Relaxed surfaces of Pd7B4 (P21/c)

Miller indices refer to the conventional cell with roughly a = 22.4 Å, b = 5.4 Å, c = 5.5 Å, beta = 125.4°. A slab's termination, or an adsorbate's site, needn't be the most stable one. Unless it was free, the lattice is the bulk crystal's, which may come from another functional.

A (100) slab (16 B and 28 Pd atoms), relaxed in r2SCAN:
44
Lattice="5.4323 0 0 0 5.5209 0 0 0 31.1247" pbc="T T F"
Pd 1.799 0.681 7.314
Pd 0.917 3.441 7.314
B 5.398 1.57 7.58
B 2.751 4.33 7.58
Pd 3.692 2.6 8.275
Pd 4.456 5.36 8.275
B 2.735 0.88 9.165
B 5.413 3.641 9.165
Pd 0.874 1.763 9.788
Pd 1.843 4.524 9.788
Pd 3.599 0.825 11.039
Pd 4.549 3.586 11.039
B 0.01 1.793 11.728
B 2.706 4.553 11.728
Pd 1.856 2.727 12.355
Pd 0.86 5.488 12.355
Pd 4.561 1.782 13.631
Pd 3.588 4.543 13.631
B 2.714 2.734 14.282
B 0.002 5.494 14.282
Pd 1.846 0.922 14.927
Pd 0.87 3.682 14.927
Pd 3.586 2.744 16.198
Pd 4.562 5.504 16.198
B 2.718 0.932 16.843
B 5.431 3.692 16.843
Pd 0.872 1.883 17.494
Pd 1.845 4.644 17.494
Pd 3.576 0.938 18.77
Pd 4.572 3.699 18.77
B 5.422 1.873 19.396
B 2.726 4.633 19.396
Pd 0.883 0.08 20.085
Pd 1.833 2.84 20.085
Pd 4.559 1.902 21.337
Pd 3.59 4.663 21.337
B 0.019 0.025 21.959
B 2.697 2.785 21.959
Pd 1.74 1.066 22.85
Pd 0.976 3.826 22.85
B 0.035 2.096 23.545
B 2.681 4.856 23.545
Pd 4.515 0.225 23.81
Pd 3.633 2.985 23.81

A (011) slab (48 B and 84 Pd atoms), relaxed in r2SCAN with the first 53 atoms held:
132
Lattice="7.7453 0 0 -1.4479 20.3063 0 0 0 24.6813" pbc="T T F"
Pd 2.017 0.983 10.569
Pd 0.699 3.85 10.583
Pd 7.196 6.714 10.595
Pd 5.885 9.585 10.608
Pd 4.594 12.468 10.648
Pd 3.256 15.39 10.632
Pd 1.877 18.332 10.607
B -0.057 17.452 10.877
B 3.821 17.454 10.873
B 1.347 14.537 10.958
B 5.215 14.534 10.963
Pd 4.599 2.097 11.227
Pd 3.287 4.968 11.24
Pd -0.586 13.656 11.229
Pd 5.78 16.598 11.203
Pd 4.442 19.521 11.187
Pd 2.039 7.832 11.253
Pd 0.721 10.699 11.266
Pd 7.239 1.539 12.349
Pd 5.95 4.421 12.341
Pd 0.652 16.03 12.345
Pd -0.685 18.953 12.329
Pd 4.666 7.268 12.386
Pd 3.38 10.149 12.371
Pd 2.008 13.077 12.392
B 3.986 3.556 12.639
B 6.575 6.409 12.648
B 1.398 9.251 12.647
B 5.272 9.252 12.646
B 0.069 12.138 12.605
B 3.927 12.131 12.619
B 1.402 0.705 12.656
B 5.276 0.706 12.655
B 0.098 3.549 12.654
B 2.687 6.401 12.663
B 1.299 18.132 12.683
B 5.156 18.125 12.697
Pd 2.008 2.689 12.916
Pd 3.218 17.186 12.91
Pd 1.846 20.114 12.931
Pd 0.723 5.536 12.961
Pd -0.565 8.418 12.953
Pd 5.911 11.311 12.973
Pd 4.573 14.233 12.957
Pd 4.635 2.125 14.05
Pd 4.504 19.564 14.036
Pd 3.386 4.989 14.062
Pd 2.075 7.86 14.075
Pd 0.784 10.743 14.115
Pd -0.554 13.665 14.099
Pd 5.812 16.608 14.073
B 1.405 12.81 14.43
B 5.282 12.812 14.425
Pd 5.793 19.869 7.223
Pd 0.684 14.425 7.291
Pd -0.594 17.165 7.344
B 1.363 16.312 7.463
B 0.029 19.184 7.476
B 5.284 16.252 7.568
B 3.849 19.23 7.578
Pd 3.336 15.499 7.749
Pd 1.961 18.325 7.702
Pd 1.889 0.955 7.76
Pd 0.487 3.754 7.858
Pd 6.941 6.625 7.875
Pd 5.712 9.478 7.886
Pd 4.409 12.355 7.895
Pd 4.513 0.44 8.774
Pd 5.826 14.724 8.849
Pd 3.226 3.257 8.91
Pd 1.927 6.108 8.89
Pd 0.658 8.957 8.937
Pd -0.584 11.812 8.896
Pd 4.526 17.731 8.854
B 3.809 13.907 9.028
B -0.01 13.802 9.085
B 1.157 19.84 9.1
B 5.041 19.872 9.14
B 1.259 2.387 9.165
B 5.134 2.452 9.18
B -0.052 5.229 9.166
B 3.814 5.251 9.161
B 2.547 8.095 9.162
B 6.397 8.079 9.201
B 1.289 10.94 9.175
B 5.141 10.953 9.173
Pd 7.004 1.558 9.415
Pd 5.707 4.408 9.428
Pd 3.158 10.088 9.425
Pd 4.414 7.222 9.454
Pd 1.948 12.99 9.454
Pd -0.722 18.946 9.548
Pd 0.641 15.972 9.552
B 0.043 15.727 14.379
B 3.915 15.727 14.454
Pd 0.666 17.801 14.618
Pd 0.837 0.402 14.652
Pd 7.282 3.274 14.667
Pd 6.029 6.117 14.662
Pd 4.654 8.972 14.796
Pd 3.346 11.999 14.756
Pd 1.987 14.875 14.816
Pd 5.891 11.307 15.819
Pd 4.689 14.336 15.771
Pd 2.289 2.78 15.866
Pd 1.006 5.652 15.895
Pd -0.365 8.515 15.889
Pd 3.307 17.231 15.896
Pd 2.098 20.186 15.884
B 5.46 7.584 16.048
B 4.026 10.47 16.023
B 0.304 1.896 16.072
B 4.154 1.884 16.137
B 2.889 4.772 16.148
B 6.773 4.755 16.105
B 1.548 7.638 16.129
B 0.096 19.321 16.074
B 3.955 19.308 16.135
B 0.133 10.483 16.191
B 1.388 16.359 16.204
B 5.241 16.391 16.206
Pd 6.046 1.002 16.34
Pd 3.494 6.789 16.342
Pd 2.147 9.653 16.296
Pd 0.733 12.428 16.306
Pd -0.57 15.547 16.331
Pd 4.781 3.887 16.377
Pd 5.823 18.396 16.357
Pd 0.829 17.92 17.344
Pd 0.968 0.472 17.375
Pd -0.224 3.358 17.391
Pd 6.201 6.243 17.375
